Relaxed surfaces of Ta5Sn (Cmmm)

Miller indices refer to the conventional cell with roughly a = 4.6 Å, b = 13.8 Å, c = 3.5 Å. A slab's termination, or an adsorbate's site, needn't be the most stable one. Unless it was free, the lattice is the bulk crystal's, which may come from another functional.

A (010) slab (2 Sn and 10 Ta atoms), relaxed in RPBE with the first 6 atoms held:
12
Lattice="3.5274 0 0 0 4.6687 0 0 0 26.5221" pbc="T T F"
Ta 1.764 0 6.313
Ta 0 2.334 6.412
Ta 0 0 8.461
Ta 1.764 2.334 8.614
Sn 1.764 0 10.883
Ta 0 2.334 10.883
Ta 1.764 2.334 13.134
Ta 0 0 13.306
Ta 0 2.334 15.395
Ta 1.764 0 15.548
Ta 0 0 17.643
Sn 1.764 2.334 17.922

A (010) slab with H added as an adsorbate (1 H, 8 Sn and 40 Ta atoms), relaxed in RPBE with the first 24 atoms held:
49
Lattice="7.0548 4.6687 0 -7.0548 4.6687 0 0 0 26.5221" pbc="T T F"
Sn -1.764 2.334 6.098
Sn 1.764 2.334 6.098
Sn -1.764 7.003 6.098
Sn 1.764 7.003 6.098
Ta 0 0 6.379
Ta -3.527 4.669 6.379
Ta 0 4.669 6.379
Ta 3.527 4.669 6.379
Ta -5.291 4.669 8.475
Ta -1.764 4.669 8.475
Ta 1.764 4.669 8.475
Ta 5.291 4.669 8.475
Ta -3.527 2.334 8.625
Ta 0 2.334 8.625
Ta 3.527 2.334 8.625
Ta 0 7.003 8.625
Ta 0 0 10.72
Ta -3.527 4.669 10.72
Ta 0 4.669 10.72
Ta 3.527 4.669 10.72
Ta -1.764 2.334 10.883
Ta 1.764 2.334 10.883
Ta -1.764 7.003 10.883
Ta 1.764 7.003 10.883
Sn -5.288 4.674 13.116
Sn -1.766 4.672 13.113
Sn 1.766 4.672 13.113
Sn 5.288 4.674 13.116
Ta -3.528 2.336 13.157
Ta 0 2.34 13.159
Ta 3.528 2.336 13.157
Ta 0 7.01 13.163
Ta -1.76 2.34 15.409
Ta 1.76 2.34 15.409
Ta -1.766 7.012 15.416
Ta 1.766 7.012 15.416
Ta 0 0.002 15.538
Ta 0 4.686 15.535
Ta -3.506 4.674 15.553
Ta 3.506 4.674 15.553
Ta -3.525 2.341 17.596
Ta 0 2.304 17.624
Ta 3.525 2.341 17.596
Ta 0 7.078 17.608
Ta -5.259 4.681 17.702
Ta -1.7 4.679 17.746
Ta 1.7 4.679 17.746
Ta 5.259 4.681 17.702
H 0 3.97 18.764

A (010) slab with H added as an adsorbate (1 H, 8 Sn and 40 Ta atoms), relaxed in RPBE with the first 24 atoms held:
49
Lattice="7.0548 4.6687 0 -7.0548 4.6687 0 0 0 26.5221" pbc="T T F"
Sn -1.764 2.334 6.098
Sn 1.764 2.334 6.098
Sn -1.764 7.003 6.098
Sn 1.764 7.003 6.098
Ta 0 0 6.379
Ta -3.527 4.669 6.379
Ta 0 4.669 6.379
Ta 3.527 4.669 6.379
Ta -5.291 4.669 8.475
Ta -1.764 4.669 8.475
Ta 1.764 4.669 8.475
Ta 5.291 4.669 8.475
Ta -3.527 2.334 8.625
Ta 0 2.334 8.625
Ta 3.527 2.334 8.625
Ta 0 7.003 8.625
Ta 0 0 10.72
Ta -3.527 4.669 10.72
Ta 0 4.669 10.72
Ta 3.527 4.669 10.72
Ta -1.764 2.334 10.883
Ta 1.764 2.334 10.883
Ta -1.764 7.003 10.883
Ta 1.764 7.003 10.883
Sn -5.291 4.666 13.119
Sn -1.766 4.669 13.119
Sn 1.764 4.673 13.113
Sn 5.294 4.669 13.119
Ta -3.524 2.334 13.156
Ta 0.004 2.338 13.164
Ta 3.523 2.338 13.164
Ta -0.004 7.002 13.156
Ta -1.758 2.344 15.414
Ta 1.764 2.338 15.427
Ta -1.769 7.012 15.414
Ta 1.764 7.019 15.415
Ta 0.004 4.679 15.546
Ta 3.523 4.679 15.546
Ta -0.005 0.011 15.555
Ta -3.522 4.679 15.555
Ta -3.479 2.353 17.614
Ta -0.048 7.022 17.614
Ta 0.054 2.327 17.653
Ta 3.474 2.327 17.653
Ta -5.291 4.611 17.698
Ta -1.752 4.698 17.704
Ta 1.764 4.71 17.689
Ta 5.28 4.698 17.704
H 1.764 2.964 18.712

A (010) slab with H added as an adsorbate (1 H, 8 Sn and 40 Ta atoms), relaxed in RPBE with the first 24 atoms held:
49
Lattice="7.0548 4.6687 0 -7.0548 4.6687 0 0 0 26.5221" pbc="T T F"
Sn -1.764 2.334 6.098
Sn 1.764 2.334 6.098
Sn -1.764 7.003 6.098
Sn 1.764 7.003 6.098
Ta 0 0 6.379
Ta -3.527 4.669 6.379
Ta 0 4.669 6.379
Ta 3.527 4.669 6.379
Ta -5.291 4.669 8.475
Ta -1.764 4.669 8.475
Ta 1.764 4.669 8.475
Ta 5.291 4.669 8.475
Ta -3.527 2.334 8.625
Ta 0 2.334 8.625
Ta 3.527 2.334 8.625
Ta 0 7.003 8.625
Ta 0 0 10.72
Ta -3.527 4.669 10.72
Ta 0 4.669 10.72
Ta 3.527 4.669 10.72
Ta -1.764 2.334 10.883
Ta 1.764 2.334 10.883
Ta -1.764 7.003 10.883
Ta 1.764 7.003 10.883
Sn -5.291 4.666 13.115
Sn -1.764 4.669 13.124
Sn 1.764 4.672 13.115
Sn 5.291 4.669 13.124
Ta -3.525 2.334 13.154
Ta 0.004 2.334 13.165
Ta 3.523 2.334 13.165
Ta -0.002 7.003 13.154
Ta -1.779 2.334 15.41
Ta 1.764 2.334 15.419
Ta -1.748 7.003 15.41
Ta 1.764 7.003 15.418
Ta -7.047 4.673 15.554
Ta -3.535 4.673 15.554
Ta 0.008 4.665 15.554
Ta 3.52 4.665 15.554
Ta -3.519 2.334 17.612
Ta 0.016 2.334 17.645
Ta 3.511 2.334 17.645
Ta -0.008 7.003 17.612
Ta -5.291 4.673 17.709
Ta -1.764 4.669 17.705
Ta 1.764 4.664 17.709
Ta 5.291 4.669 17.705
H 1.764 2.334 18.734

A (010) slab with S added as an adsorbate (1 S, 8 Sn and 40 Ta atoms), relaxed in RPBE with the first 24 atoms held:
49
Lattice="7.0548 4.6687 0 -7.0548 4.6687 0 0 0 26.5221" pbc="T T F"
Sn -1.764 2.334 6.098
Sn 1.764 2.334 6.098
Sn -1.764 7.003 6.098
Sn 1.764 7.003 6.098
Ta 0 0 6.379
Ta -3.527 4.669 6.379
Ta 0 4.669 6.379
Ta 3.527 4.669 6.379
Ta -5.291 4.669 8.475
Ta -1.764 4.669 8.475
Ta 1.764 4.669 8.475
Ta 5.291 4.669 8.475
Ta -3.527 2.334 8.625
Ta 0 2.334 8.625
Ta 3.527 2.334 8.625
Ta 0 7.003 8.625
Ta 0 0 10.72
Ta -3.527 4.669 10.72
Ta 0 4.669 10.72
Ta 3.527 4.669 10.72
Ta -1.764 2.334 10.883
Ta 1.764 2.334 10.883
Ta -1.764 7.003 10.883
Ta 1.764 7.003 10.883
Sn -5.291 4.669 13.131
Sn -1.764 4.67 13.12
Sn 1.764 4.669 13.131
Sn 5.291 4.668 13.12
Ta -3.522 7.003 13.144
Ta -0.005 7.003 13.144
Ta -3.524 2.334 13.158
Ta -0.004 2.334 13.158
Ta -1.764 2.334 15.412
Ta 1.797 2.334 15.386
Ta -1.764 7.003 15.433
Ta 1.73 7.003 15.386
Ta -0.013 0.01 15.559
Ta -3.515 4.659 15.559
Ta -0.013 4.659 15.559
Ta 3.54 4.679 15.559
Ta 0.099 2.334 17.627
Ta -3.51 7.003 17.614
Ta -0.017 7.003 17.614
Ta 3.428 7.003 17.627
Ta -5.291 4.669 17.678
Ta 1.764 4.669 17.678
Ta -1.764 4.663 17.752
Ta 5.291 4.675 17.752
S -1.764 2.334 19.247

A (010) slab with H added as an adsorbate (1 H, 4 Sn and 20 Ta atoms), relaxed in RPBE with the first 16 atoms held:
25
Lattice="3.5274 4.6687 0 -3.5274 4.6687 0 0 0 26.5221" pbc="T T F"
Sn -1.764 2.334 6.098
Sn 1.764 2.334 6.098
Ta 0 0 6.379
Ta 0 4.669 6.379
Ta -1.764 4.669 8.475
Ta 1.764 4.669 8.475
Ta 0 2.334 8.625
Ta 0 7.003 8.625
Ta 0 0 10.72
Ta 0 4.669 10.72
Ta -1.764 2.334 10.883
Ta 1.764 2.334 10.883
Ta 0 2.334 13.139
Sn -1.764 4.669 13.139
Sn 1.764 4.669 13.139
Ta 0 7.003 13.139
Ta -1.764 2.348 15.412
Ta 1.764 2.346 15.413
Ta -0.001 0.011 15.556
Ta 0.001 4.68 15.556
Ta -0.092 2.347 17.658
Ta 1.764 4.599 17.696
Ta -1.764 4.744 17.7
Ta 0.092 7.015 17.658
H -1.764 2.97 18.711

A (010) slab with H added as an adsorbate (1 H, 4 Sn and 20 Ta atoms), relaxed in RPBE with the first 16 atoms held:
25
Lattice="3.5274 4.6687 0 -3.5274 4.6687 0 0 0 26.5221" pbc="T T F"
Sn -1.764 2.334 6.098
Sn 1.764 2.334 6.098
Ta 0 0 6.379
Ta 0 4.669 6.379
Ta -1.764 4.669 8.475
Ta 1.764 4.669 8.475
Ta 0 2.334 8.625
Ta 0 7.003 8.625
Ta 0 0 10.72
Ta 0 4.669 10.72
Ta -1.764 2.334 10.883
Ta 1.764 2.334 10.883
Ta 0 2.334 13.139
Sn -1.764 4.669 13.139
Sn 1.764 4.669 13.139
Ta 0 7.003 13.139
Ta -1.753 2.32 15.41
Ta 1.753 2.32 15.41
Ta 0 4.671 15.538
Ta 0 9.322 15.541
Ta 0 2.291 17.633
Ta 0 7.054 17.61
Ta -1.705 4.668 17.747
Ta 1.705 4.668 17.747
H 0 3.99 18.745

A (010) slab with OH added as an adsorbate (1 H, 1 O, 4 Sn and 20 Ta atoms), relaxed in RPBE with the first 16 atoms held:
26
Lattice="3.5274 4.6687 0 -3.5274 4.6687 0 0 0 26.5221" pbc="T T F"
Sn -1.764 2.334 6.098
Sn 1.764 2.334 6.098
Ta 0 0 6.379
Ta 0 4.669 6.379
Ta -1.764 4.669 8.475
Ta 1.764 4.669 8.475
Ta 0 2.334 8.625
Ta 0 7.003 8.625
Ta 0 0 10.72
Ta 0 4.669 10.72
Ta -1.764 2.334 10.883
Ta 1.764 2.334 10.883
Ta 0 2.334 13.139
Sn -1.764 4.669 13.139
Sn 1.764 4.669 13.139
Ta 0 7.003 13.139
Ta -1.754 2.348 15.411
Ta 1.754 2.348 15.411
Ta 0 4.674 15.513
Ta 0 0.007 15.552
Ta 0 6.954 17.589
Ta 0 2.404 17.656
Ta -1.752 4.678 17.756
Ta 1.752 4.678 17.756
O 0.001 0.581 19.059
H 0 0.647 20.027

A (010) slab with OH added as an adsorbate (1 H, 1 O, 4 Sn and 20 Ta atoms), relaxed in RPBE with the first 16 atoms held:
26
Lattice="3.5274 4.6687 0 -3.5274 4.6687 0 0 0 26.5221" pbc="T T F"
Sn -1.764 2.334 6.098
Sn 1.764 2.334 6.098
Ta 0 0 6.379
Ta 0 4.669 6.379
Ta -1.764 4.669 8.475
Ta 1.764 4.669 8.475
Ta 0 2.334 8.625
Ta 0 7.003 8.625
Ta 0 0 10.72
Ta 0 4.669 10.72
Ta -1.764 2.334 10.883
Ta 1.764 2.334 10.883
Ta 0 2.334 13.139
Sn -1.764 4.669 13.139
Sn 1.764 4.669 13.139
Ta 0 7.003 13.139
Ta -1.764 2.372 15.394
Ta -1.764 6.965 15.39
Ta 0.027 4.666 15.584
Ta 3.5 4.666 15.58
Ta -0.003 2.33 17.553
Ta 0.001 6.999 17.552
Ta 1.767 4.652 17.695
Ta -1.768 4.648 18.063
O -1.75 4.693 19.996
H -1.8 3.977 20.645

A (110) slab (8 Sn and 40 Ta atoms), relaxed in r2SCAN:
48
Lattice="6.996 0 0 0 7.2368 0 0 0 32.3883" pbc="T T F"
Sn 1.749 0.791 7.516
Ta 3.535 5.863 8.425
Ta 6.959 5.863 8.425
Ta 1.749 3.654 8.921
Ta 5.247 3.77 8.974
Ta 3.617 1.529 9.53
Ta 6.877 1.529 9.53
Ta 1.749 6.629 10.37
Ta 5.247 6.643 10.428
Ta 0 4.433 11.023
Ta 3.498 4.433 11.023
Sn 1.749 2.188 11.749
Sn 5.247 2.201 11.843
Ta 0.018 7.221 12.636
Ta 3.48 7.221 12.636
Ta 1.749 5.053 13.288
Ta 5.247 5.057 13.297
Ta 0.013 2.953 13.99
Ta 3.485 2.953 13.99
Ta 1.749 0.841 14.731
Ta 5.247 0.842 14.725
Ta 0.003 5.928 15.415
Ta 3.495 5.928 15.415
Sn 1.749 3.678 16.201
Sn 5.247 3.672 16.188
Ta 3.501 1.422 16.973
Ta 6.993 1.422 16.973
Ta 1.749 6.507 17.663
Ta 5.247 6.509 17.657
Ta 3.511 4.397 18.399
Ta 6.983 4.397 18.399
Ta 1.749 2.293 19.091
Ta 5.247 2.297 19.1
Ta 3.516 0.129 19.752
Ta 6.977 0.129 19.752
Sn 1.749 5.149 20.545
Sn 5.247 5.161 20.64
Ta 0 2.917 21.365
Ta 3.497 2.917 21.365
Ta 1.749 0.707 21.96
Ta 5.247 0.72 22.018
Ta 0.119 5.821 22.858
Ta 3.379 5.821 22.858
Ta 1.749 3.58 23.415
Ta 5.247 3.695 23.467
Ta 0.037 1.486 23.963
Ta 3.461 1.486 23.963
Sn 5.247 6.559 24.873

A (111) slab (5 Sn and 25 Ta atoms), relaxed in r2SCAN:
30
Lattice="5.7889 0 0 -1.8376 6.9996 0 0 0 27.6711" pbc="T T F"
Ta 2.077 2.053 7.716
Ta 4.804 1.883 7.765
Sn -0.967 6.366 8.066
Ta 1.896 6.455 8.413
Ta 0.711 3.943 9.25
Ta 3.566 3.884 9.256
Ta 2.661 1.331 10.228
Ta -0.209 1.419 10.267
Ta -0.289 5.851 11.044
Sn 2.615 5.902 11.123
Ta 1.549 3.303 11.975
Ta 4.445 3.434 12.031
Ta 0.524 0.785 12.926
Ta 3.421 0.947 12.955
Sn 0.505 5.335 13.836
Ta 3.399 5.335 13.836
Ta -0.574 2.723 14.716
Ta 2.323 2.885 14.745
Ta 4.191 0.236 15.64
Ta 1.298 0.367 15.696
Sn 4.184 4.768 16.548
Ta 1.299 4.819 16.627
Ta 0.186 2.339 17.443
Ta 3.056 2.252 17.404
Ta 0.298 6.727 18.422
Ta 3.232 6.786 18.415
Ta -0.886 4.214 19.258
Sn 1.977 4.304 19.605
Ta 3.832 1.787 19.907
Ta 0.77 1.617 19.955

A (171) slab (7 Sn and 35 Ta atoms), relaxed in r2SCAN:
42
Lattice="5.7889 0 0 -1.2855 11.9254 0 0 0 25.6895" pbc="T T F"
Ta 4.567 0.16 7.687
Ta 1.613 0.159 7.771
Sn 3.097 7.566 7.913
Ta 0.139 7.488 8.242
Ta -0.007 2.451 8.59
Ta 2.869 2.491 8.691
Ta 1.378 9.809 9.132
Ta 4.347 9.903 9.13
Sn 1.139 5.067 9.473
Ta 4.018 5.144 9.519
Ta 3.69 0.313 10.189
Ta 0.782 0.382 10.286
Ta -0.807 7.509 10.69
Ta 2.059 7.581 10.782
Ta 1.845 2.83 11.228
Sn 4.743 2.878 11.244
Ta 0.287 9.937 11.767
Ta 3.18 10.014 11.849
Ta 2.905 5.243 12.201
Ta 0.033 5.334 12.381
Sn 2.618 0.526 12.845
Ta 5.513 0.526 12.845
Ta 3.919 7.643 13.309
Ta 1.046 7.734 13.489
Ta 0.772 2.963 13.84
Ta 3.665 3.04 13.923
Sn -0.791 10.099 14.446
Ta 2.106 10.147 14.461
Ta 1.893 5.396 14.908
Ta 4.759 5.468 15
Ta 4.455 0.669 15.403
Ta 1.547 0.739 15.501
Ta -0.067 7.833 16.17
Sn 2.812 7.91 16.217
Ta 5.393 3.073 16.56
Ta 2.573 3.168 16.558
Ta 1.083 10.486 16.998
Ta 3.959 10.526 17.1
Ta 3.812 5.488 17.448
Sn 0.855 5.411 17.776
Ta 3.624 0.892 17.919
Ta 0.67 0.891 18.003

A (021) slab (10 Sn and 50 Ta atoms), relaxed in r2SCAN with the first 26 atoms held:
60
Lattice="8.0379 0 0 -2.6469 8.8372 0 0 0 30.481" pbc="T T F"
Ta 5.968 4.195 12.052
Ta 4.645 8.614 12.052
Ta 3.285 3.391 12.587
Ta 1.961 7.81 12.587
Ta 0.625 2.595 13.135
Ta -0.698 7.013 13.135
Ta 6.004 1.798 13.682
Ta 4.68 6.217 13.682
Ta 3.32 0.994 14.217
Ta 1.997 5.413 14.217
Sn 0.526 0.158 14.693
Sn -0.798 4.576 14.693
Ta 4.446 3.739 15.169
Ta 3.122 8.158 15.169
Ta 1.762 2.935 15.703
Ta 0.439 7.354 15.703
Ta 7.141 2.139 16.251
Ta 5.817 6.557 16.251
Ta 4.481 1.342 16.799
Ta 3.158 5.761 16.799
Ta 1.798 0.539 17.333
Ta 0.475 4.957 17.333
Sn 5.718 4.12 17.809
Sn 4.395 8.539 17.809
Ta 2.924 3.283 18.285
Ta 1.6 7.702 18.285
Ta 1.053 2.724 7.781
Ta 6.52 1.934 8.111
Sn 3.66 1.117 8.25
Sn 2.36 5.511 8.261
Ta 5.222 6.381 8.261
Ta 0.752 0.227 8.978
Ta -0.541 4.658 8.963
Ta 4.765 3.862 9.421
Ta 3.451 8.23 9.461
Ta 0.75 7.445 9.867
Ta 2.156 3.055 10.098
Ta -0.523 2.26 10.584
Ta -1.838 6.666 10.646
Ta 4.844 1.453 11.042
Ta 3.508 5.863 11.048
Sn 2.091 0.588 11.561
Sn 0.742 5.075 11.561
Ta 0.258 2.478 18.797
Ta -1.099 6.895 18.807
Ta 5.642 1.699 19.364
Ta 4.256 6.086 19.386
Ta 1.61 5.306 19.863
Ta 2.981 0.884 19.983
Ta 0.219 0.064 20.354
Ta -1.121 4.48 20.378
Sn 4.243 3.589 21.189
Sn 2.83 8.172 21.152
Ta 1.481 2.889 21.314
Ta 0.119 7.214 21.328
Ta 6.996 2.02 21.74
Ta 5.453 6.507 21.758
Ta 2.527 5.587 22.37
Ta 1.558 0.468 22.547
Ta 0.075 4.831 22.686

A (121) slab (8 Sn and 40 Ta atoms), relaxed in r2SCAN:
48
Lattice="5.7889 0 0 -1.5616 14.8083 0 0 0 24.845" pbc="T T F"
Sn -0.729 13.611 7.6
Ta 4.762 1.392 7.746
Ta 2.045 1.531 7.739
Ta 2.135 13.691 8.077
Ta 3.904 10.943 8.54
Ta 0.988 11.109 8.476
Sn 4.702 5.806 8.74
Ta 2.84 8.361 8.847
Ta -0.021 8.536 8.937
Ta 1.779 5.845 9.193
Ta 3.522 3.124 9.543
Ta 0.664 3.18 9.53
Ta 2.646 0.446 10.112
Ta 5.56 0.507 10.128
Ta -0.015 12.674 10.469
Sn 2.909 12.684 10.64
Ta 1.831 9.993 10.884
Ta 4.72 10.103 11.02
Ta 0.795 7.366 11.337
Ta 3.701 7.458 11.33
Ta -0.316 4.797 11.574
Sn 2.594 4.805 11.759
Ta 1.532 2.075 12.108
Ta 4.426 2.214 12.203
Ta -1.026 14.228 12.642
Ta 1.868 14.367 12.737
Sn 0.805 11.637 13.086
Ta 3.715 11.645 13.271
Ta -0.302 8.984 13.515
Ta 2.604 9.076 13.508
Ta 4.468 6.339 13.825
Ta 1.568 6.449 13.961
Sn 0.49 3.758 14.205
Ta 3.414 3.768 14.376
Ta 5.19 1.127 14.717
Ta 2.314 1.188 14.733
Ta -0.123 13.318 15.302
Ta 2.735 13.262 15.315
Ta 1.62 10.597 15.652
Ta 3.42 7.906 15.908
Ta 0.559 8.08 15.998
Sn 4.486 10.636 16.105
Ta -0.505 5.499 16.305
Ta 2.411 5.333 16.369
Ta 1.264 2.751 16.768
Ta 2.916 0.103 17.106
Ta 0.198 0.242 17.099
Sn 4.128 2.831 17.245

A (130) slab (10 Sn and 50 Ta atoms), relaxed in r2SCAN:
60
Lattice="3.498 0 0 0 19.4857 0 0 0 31.1375" pbc="T T F"
Ta 0 16.282 7.696
Ta 0 19.149 7.673
Ta 0 6.591 7.803
Sn 1.749 1.682 8.898
Sn 1.749 11.351 9.018
Ta 1.749 4.991 9.127
Ta 1.749 8.181 9.147
Ta 1.749 14.651 9.095
Ta 1.749 17.83 9.19
Ta 0 3.292 10.618
Ta 0 13.022 10.609
Ta 0 6.564 10.698
Ta 0 16.241 10.698
Ta 0 0.051 10.801
Ta 0 9.754 10.768
Ta 1.749 1.76 12.248
Sn 1.749 4.871 12.349
Ta 1.749 11.469 12.272
Sn 1.749 14.582 12.348
Ta 1.749 8.132 12.366
Ta 1.749 17.878 12.39
Ta 0 0.125 13.844
Ta 0 6.555 13.939
Ta 0 9.852 13.86
Ta 0 16.278 13.925
Ta 0 3.247 14.029
Ta 0 12.962 14.027
Ta 1.749 4.988 15.534
Ta 1.749 14.733 15.526
Ta 1.749 1.647 15.604
Sn 1.749 8.191 15.58
Ta 1.749 11.388 15.612
Sn 1.749 17.93 15.557
Ta 0 3.388 17.108
Ta 0 13.159 17.11
Ta 0 0.08 17.198
Ta 0 9.843 17.212
Ta 0 6.511 17.293
Ta 0 16.268 17.278
Ta 1.749 8.243 18.747
Sn 1.749 1.764 18.789
Sn 1.749 11.539 18.79
Ta 1.749 17.989 18.772
Ta 1.749 4.875 18.889
Ta 1.749 14.652 18.866
Ta 0 6.584 20.337
Ta 0 0.071 20.439
Ta 0 9.879 20.44
Ta 0 16.367 20.37
Ta 0 3.343 20.519
Ta 0 13.099 20.529
Ta 1.749 8.291 21.947
Ta 1.749 1.645 22.01
Ta 1.749 11.47 22.042
Ta 1.749 17.94 21.99
Sn 1.749 14.77 22.119
Sn 1.749 4.953 22.239
Ta 0 0.044 23.334
Ta 0 9.839 23.442
Ta 0 6.972 23.465

A (191) slab (8 Sn and 40 Ta atoms), relaxed in r2SCAN with the first 18 atoms held:
48
Lattice="5.7889 0 0 0.8282 14.2955 0 0 0 25.7081" pbc="T T F"
Ta 2.39 11.553 11.432
Ta 1.838 2.069 11.517
Sn 4.732 2.069 11.517
Ta 5.008 6.804 11.462
Ta 2.114 6.88 11.601
Ta 5.284 11.629 11.571
Ta 2.894 4.359 12.8
Ta 6.065 9.108 12.77
Ta 5.789 4.435 12.938
Ta 3.171 9.184 12.909
Sn 3.447 13.919 12.854
Ta 6.341 13.919 12.854
Ta 0.781 1.913 14.137
Ta 3.951 6.662 14.107
Ta 1.057 6.738 14.246
Sn 1.333 11.474 14.191
Ta 4.227 11.474 14.191
Ta 3.675 1.989 14.276
Ta 5.453 13.987 7.71
Ta 2.526 14.119 7.774
Sn 3.122 7.142 8.735
Ta 5.758 1.972 8.823
Ta 3.419 11.755 8.879
Ta 2.846 2.032 8.961
Ta 5.957 7.047 9.035
Ta 6.302 11.712 8.971
Sn 1.142 4.506 10.05
Ta 4.022 4.542 10.11
Ta 1.374 9.282 10.151
Ta 4.331 9.366 10.196
Ta 4.493 14.007 10.184
Ta 1.587 14.038 10.279
Ta 5.295 13.768 15.431
Ta 1.86 4.236 15.495
Ta 4.744 4.265 15.54
Ta 2.394 13.835 15.549
Ta 2.041 9.05 15.552
Sn 4.944 8.99 15.673
Ta 5.876 6.351 16.786
Ta 3.211 11.482 16.751
Ta 5.386 1.695 16.851
Ta 2.556 1.807 16.902
Sn 2.949 6.657 16.935
Ta 6.067 11.512 16.875
Ta 3.708 4.108 17.959
Ta 1.501 13.675 18.042
Ta 4.453 13.66 17.957
Sn 0.775 3.881 18.317

A (151) slab (12 Sn and 60 Ta atoms), relaxed in r2SCAN:
72
Lattice="5.7889 0 0 -1.0095 19.5555 0 0 0 26.6319" pbc="T T F"
Sn 2.784 0.187 7.293
Ta 5.607 0.125 7.662
Ta 0.989 2.511 8.175
Ta 3.95 2.669 8.319
Ta 3.306 12.354 8.302
Ta 0.343 12.378 8.351
Ta 2.047 5.032 8.846
Ta 4.516 14.771 8.823
Ta 4.929 5.218 8.89
Ta 1.584 14.838 8.923
Sn 3.207 7.868 9.045
Sn -0.136 17.514 9.254
Ta 2.741 17.581 9.29
Ta 0.285 7.762 9.451
Ta 1.414 10.324 9.998
Ta 4.373 10.4 10.021
Ta 1.793 0.65 10.128
Ta 4.709 0.568 10.078
Ta -0.001 3.208 10.677
Ta 2.413 12.917 10.733
Ta 2.887 3.255 10.784
Ta -0.486 12.997 10.81
Ta 3.894 5.884 11.321
Sn 1.019 5.849 11.428
Ta 0.554 15.586 11.359
Sn 3.449 15.633 11.372
Ta 1.616 18.13 11.927
Ta 5.017 8.371 11.955
Ta 2.119 8.462 12.017
Ta 4.531 18.247 12.073
Ta 3.667 1.141 12.601
Ta 0.326 10.903 12.604
Ta 0.788 1.26 12.722
Ta 3.209 11.003 12.71
Ta 1.816 3.835 13.318
Sn 4.708 3.839 13.283
Sn 1.357 13.577 13.349
Ta 4.249 13.581 13.313
Ta 2.856 6.413 13.922
Ta -0.512 16.156 13.91
Ta -0.05 6.513 14.028
Ta 2.398 16.275 14.03
Ta 3.946 8.954 14.615
Ta 0.525 18.724 14.558
Ta 1.048 9.045 14.677
Ta 3.439 18.841 14.705
Sn 5.046 11.567 15.204
Sn 2.616 1.783 15.259
Ta 5.511 1.83 15.272
Ta 2.171 11.532 15.311
Ta 0.762 4.419 15.822
Ta 3.178 14.161 15.848
Ta 3.652 4.499 15.899
Ta 0.278 14.208 15.955
Ta 4.272 16.766 16.504
Ta 1.692 7.016 16.611
Ta 4.651 7.092 16.634
Ta 1.356 16.848 16.554
Ta -0.009 9.653 17.181
Ta 2.315 19.39 17.342
Sn -0.598 19.457 17.378
Sn 2.858 9.548 17.587
Ta 4.481 2.578 17.709
Ta 1.136 12.198 17.742
Ta 1.549 2.645 17.809
Ta 4.018 12.384 17.786
Ta -0.067 5.038 18.281
Ta 2.759 5.062 18.329
Ta 2.115 14.747 18.313
Ta -0.713 14.905 18.457
Ta 0.458 17.291 18.97
Sn 3.281 17.229 19.339

A (151) slab (6 Sn and 30 Ta atoms), relaxed in r2SCAN with the first 15 atoms held:
36
Lattice="5.7889 0 0 2.3897 9.7778 0 0 0 26.0244" pbc="T T F"
Ta 1.838 3.819 10.753
Sn 4.732 3.819 10.753
Ta 2.894 6.373 11.361
Ta 5.789 6.484 11.473
Ta 3.951 8.946 11.988
Ta 6.846 9.057 12.101
Sn 2.618 1.833 12.708
Ta 5.513 1.833 12.708
Ta 6.57 4.387 13.316
Ta 3.675 4.497 13.429
Ta 1.838 6.96 13.944
Ta 4.732 7.071 14.056
Sn 2.894 9.624 14.664
Ta 5.789 9.624 14.664
Ta 4.456 2.4 15.271
Ta 1.605 0.633 7.735
Ta 4.594 0.571 7.693
Ta 5.753 3.012 8.207
Ta 2.797 3.121 8.301
Sn 6.837 5.845 8.499
Ta 3.909 5.757 8.845
Ta 5.051 8.317 9.406
Ta 2.223 8.402 9.415
Ta 3.658 1.149 10.093
Ta 0.762 1.237 10.189
Ta 1.56 2.471 15.346
Ta 5.545 5.022 15.899
Ta 2.635 5.095 15.958
Ta 3.634 7.635 16.691
Sn 6.507 7.698 16.743
Ta 2.379 0.5 17.128
Ta 5.282 0.665 17.254
Ta 3.38 3.023 17.738
Ta 6.342 3.175 17.87
Ta 1.724 5.55 18.377
Sn 4.553 5.504 18.737
